Relaxed structures: P-6m2 ZrTe(10-11) on Fm-3m TiC(100)

6 cells of ZrTe(10-11) on 12 of TiC(100), with [1-210] along [01-5]; the film is strained by +2.0% and −4.5% in the plane and +1.1% along its normal. The learned potential PET-MAD placed the film on the substrate, for up to three pairs of terminations. DFT then relaxed up to 6 Å on each side of the interface, with the rest of the substrate held and the rest of the film rigid, and the same atoms of each slab alone.

The interface (72 C, 30 Te, 72 Ti and 30 Zr atoms), relaxed in r2SCAN+rVV10:
204
Lattice="6.1178 9.1767 0 -6.1178 9.1767 0 0 0 38.4" pbc="T T F"
C -0.001 0 7.242
C -0.001 3.059 7.242
C -3.06 6.118 7.242
C -0.001 6.118 7.242
C 3.058 6.118 7.242
C -3.06 9.177 7.242
C -0.001 9.177 7.242
C 3.058 9.177 7.242
C -3.06 12.236 7.242
C -0.001 12.236 7.242
C 3.058 12.236 7.242
C -0.001 15.295 7.242
Ti -1.531 4.589 7.343
Ti 1.528 4.589 7.343
Ti -4.59 7.648 7.343
Ti -1.531 7.648 7.343
Ti 1.528 7.648 7.343
Ti 4.587 7.648 7.343
Ti -4.59 10.707 7.343
Ti -1.531 10.707 7.343
Ti 1.528 10.707 7.343
Ti 4.587 10.707 7.343
Ti -1.531 13.766 7.343
Ti 1.528 13.766 7.343
Ti -0.001 0.002 9.432
Ti -0.001 3.061 9.432
C -1.531 4.588 9.415
C 1.528 4.588 9.415
Ti -3.06 6.12 9.432
Ti -0.001 6.12 9.432
Ti 3.058 6.12 9.432
C -4.59 7.647 9.415
C -1.531 7.647 9.415
C 1.528 7.647 9.415
C 4.587 7.647 9.415
Ti -3.06 9.178 9.432
Ti -0.001 9.178 9.432
Ti 3.058 9.178 9.432
C -4.59 10.706 9.415
C -1.531 10.706 9.415
C 1.528 10.706 9.415
C 4.587 10.706 9.415
Ti -3.06 12.237 9.432
Ti -0.001 12.237 9.432
Ti 3.058 12.237 9.432
C -1.531 13.764 9.415
C 1.528 13.764 9.415
Ti -0.001 15.296 9.432
C 0 -0.001 11.569
C 0 3.058 11.569
Ti -1.531 4.591 11.576
Ti 1.528 4.591 11.576
C -3.059 6.117 11.569
C 0 6.117 11.569
C 3.059 6.117 11.569
Ti -4.589 7.649 11.576
Ti -1.53 7.649 11.576
Ti 1.528 7.65 11.576
Ti 4.587 7.65 11.576
C -3.059 9.176 11.569
C 0 9.176 11.569
C 3.058 9.176 11.569
Ti -4.589 10.708 11.576
Ti -1.53 10.708 11.576
Ti 1.528 10.708 11.576
Ti 4.587 10.708 11.576
C -3.059 12.235 11.569
C 0 12.235 11.569
C 3.058 12.235 11.569
Ti -1.531 13.767 11.576
Ti 1.528 13.767 11.576
C 0 15.294 11.569
Ti -0.006 3.059 13.72
C -1.529 4.59 13.741
Ti -3.053 6.122 13.711
Ti 0.001 6.119 13.73
Ti 3.049 6.117 13.715
C -4.592 7.651 13.725
C -1.526 7.654 13.742
C 1.532 7.652 13.745
Ti -3.058 9.18 13.715
Ti 0.005 9.181 13.716
Ti 3.048 9.181 13.732
Ti 6.113 9.179 13.714
C -4.596 10.706 13.744
C -1.525 10.711 13.743
Ti -3.058 12.239 13.723
Ti 0.003 12.235 13.714
Ti 3.064 12.237 13.73
C -1.534 13.765 13.73
C 1.532 13.768 13.749
Ti -0.006 15.294 13.718
C 1.524 4.589 13.751
C 4.582 7.646 13.756
C 1.535 10.707 13.751
C 4.582 10.711 13.758
Ti -4.603 7.641 15.826
Ti 4.567 7.646 15.838
Ti -1.519 7.67 15.839
Ti -4.591 10.72 15.845
Ti -1.521 10.708 15.844
Ti -1.534 13.771 15.845
Ti 1.541 13.779 15.834
C -0.002 3.049 15.92
Ti -1.522 4.596 15.867
Ti 1.52 4.572 15.852
C -3.048 6.132 15.875
C 0.004 6.122 15.932
C 3.047 6.108 15.905
Ti 1.525 7.643 15.877
C -3.055 9.191 15.895
C 0.001 9.184 15.907
C 6.095 9.165 15.902
Ti 1.541 10.727 15.876
Ti 4.576 10.686 15.873
C -3.069 12.225 15.911
C 0.016 12.255 15.884
C -0.01 15.297 15.915
C 3.066 9.186 15.955
C 3.057 12.238 15.954
Ti 3.02 6.054 17.928
Ti -3.03 6.183 17.885
Ti -3.115 9.187 17.922
Ti 0.008 9.196 17.943
Ti 0.013 12.301 17.897
Ti 0.04 18.283 17.922
Ti -0.021 3.038 17.955
C -1.539 4.64 18.037
Ti -0.011 6.137 18.028
C -4.594 7.624 17.968
Ti -3.001 12.203 17.988
Ti 3.085 12.282 18.032
C -1.551 13.746 18.005
Ti -0.019 15.283 17.993
C 1.559 7.661 18.074
Ti 2.994 9.181 18.052
C -4.631 10.673 18.131
C -1.551 7.699 18.215
C -1.46 10.733 18.187
C 1.478 10.734 18.202
C 1.519 4.551 18.261
C 4.623 10.705 18.274
C 1.575 13.818 18.267
C 4.562 7.598 18.381
Zr 0.235 11.02 20.336
Zr 1.415 3.974 20.438
Zr -1.642 8.307 20.409
Zr 5.388 10.235 20.407
Zr 2.215 14.399 20.41
Zr 3.721 7.105 20.453
Te -4.599 8.298 20.849
Te 0.653 6.694 20.941
Te -2.587 11.268 20.937
Te -1.53 3.729 20.952
Te 2.642 9.704 21.016
Te -0.499 14.249 20.977
Zr -1.037 5.6 23.048
Zr -0.008 16.292 23.041
Zr 0.99 8.623 23.063
Zr -4.146 10.169 23.05
Zr 3.049 11.714 23.068
Zr -2.103 13.201 23.07
Te -1.864 8.398 23.431
Te 0.195 11.447 23.411
Te 2.238 14.52 23.441
Te 1.199 3.811 23.454
Te 3.277 6.859 23.46
Te 5.295 9.934 23.457
Zr -0.383 2.692 25.577
Zr 1.656 5.751 25.577
Zr -3.442 7.281 25.577
Zr 3.696 8.81 25.577
Zr -1.402 10.34 25.577
Zr 0.637 13.399 25.577
Te -1.149 5.532 25.981
Te 0.89 8.59 25.981
Te -4.208 10.12 25.981
Te 2.93 11.649 25.981
Te -2.168 13.179 25.981
Te -0.129 16.238 25.981
Zr -2.74 4.423 28.178
Zr -0.701 7.481 28.178
Zr -5.799 9.011 28.178
Zr 1.339 10.54 28.178
Zr -3.759 12.07 28.178
Zr -1.72 15.129 28.178
Te -0.47 2.661 28.476
Te 1.57 5.72 28.476
Te -3.529 7.25 28.476
Te 3.609 8.779 28.476
Te -1.489 10.308 28.476
Te 0.55 13.367 28.476
Zr -0.219 4.747 30.443
Zr 1.82 7.806 30.443
Zr -3.278 9.336 30.443
Zr 3.86 10.865 30.443
Zr -1.238 12.395 30.443
Zr 0.801 15.454 30.443
Te -0.92 7.484 31.18
Te 1.12 10.543 31.18
Te -3.978 12.073 31.18
Te 3.159 13.602 31.18
Te -1.939 15.132 31.18
Te 0.1 18.19 31.18

The strained slab of P-6m2 ZrTe(10-11) alone (30 Te and 30 Zr atoms), relaxed in r2SCAN+rVV10:
60
Lattice="6.1178 9.1767 0 -6.1178 9.1767 0 0 0 24" pbc="T T F"
Te -1.248 3.47 6.685
Te 0.791 6.53 6.685
Te -4.307 8.059 6.685
Te 2.831 9.588 6.685
Te -2.268 11.118 6.685
Te -0.228 14.177 6.685
Zr -0.424 0.658 6.924
Zr 1.615 3.718 6.924
Zr -3.483 5.246 6.924
Zr 3.654 6.776 6.924
Zr -1.444 8.306 6.924
Zr 0.595 11.364 6.924
Zr -1.01 5.591 8.988
Zr 1.029 8.65 8.988
Zr -4.069 10.179 8.988
Zr 3.068 11.709 8.987
Zr -2.03 13.239 8.988
Zr 0.009 16.297 8.988
Te 1.241 3.825 9.642
Te 3.28 6.884 9.642
Te -1.818 8.413 9.642
Te 5.319 9.942 9.642
Te 0.221 11.472 9.642
Te 2.26 14.531 9.642
Zr -0.387 2.729 11.692
Zr 1.652 5.788 11.692
Zr -3.446 7.317 11.692
Zr 3.691 8.847 11.692
Zr -1.407 10.376 11.692
Zr 0.632 13.435 11.692
Te -1.153 5.568 12.096
Te 0.886 8.627 12.096
Te -4.212 10.156 12.096
Te 2.925 11.686 12.096
Te -2.173 13.215 12.096
Te -0.134 16.274 12.096
Zr -2.744 4.459 14.292
Zr -0.705 7.518 14.292
Zr -5.803 9.047 14.292
Zr 1.334 10.577 14.292
Zr -3.764 12.106 14.292
Zr -1.725 15.165 14.292
Te -0.474 2.697 14.591
Te 1.565 5.756 14.591
Te -3.533 7.286 14.591
Te 3.604 8.815 14.591
Te -1.494 10.345 14.591
Te 0.545 13.404 14.591
Zr -0.224 4.784 16.558
Zr 1.816 7.843 16.558
Zr -3.282 9.372 16.558
Zr 3.855 10.902 16.558
Zr -1.243 12.431 16.558
Zr 0.796 15.49 16.558
Te -2.963 4.462 17.295
Te -0.924 7.521 17.295
Te -6.022 9.05 17.295
Te 1.115 10.579 17.295
Te -3.983 12.109 17.295
Te -1.944 15.168 17.295
